Relaxed structures: InP/AlAs on In0.75Ga0.25P(001)

Each layer is strained to the substrate's lattice, and an alloy is one quasirandom cell.

A superlattice of the two layers (Al6As6In6P6), relaxed in r2SCAN:
24
Lattice="4.0821 0 0 0 4.0821 0 0 0 34.7099" pbc="T T T"
In 0 0 0.747
P 2.041 0 2.251
In 2.041 2.041 3.756
P 0 2.041 5.26
In 0 0 6.763
P 2.041 0 8.267
In 2.041 2.041 9.771
P 0 2.041 11.276
In 0 0 12.78
P 2.041 0 14.284
In 2.041 2.041 15.788
P 0 2.041 17.31
Al 0 0 18.578
As 2.041 0 19.964
Al 2.041 2.041 21.352
As 0 2.041 22.743
Al 0 0 24.133
As 2.041 0 25.522
Al 2.041 2.041 26.912
As 0 2.041 28.301
Al 0 0 29.69
As 2.041 0 31.08
Al 2.041 2.041 32.471
As 0 2.041 33.837
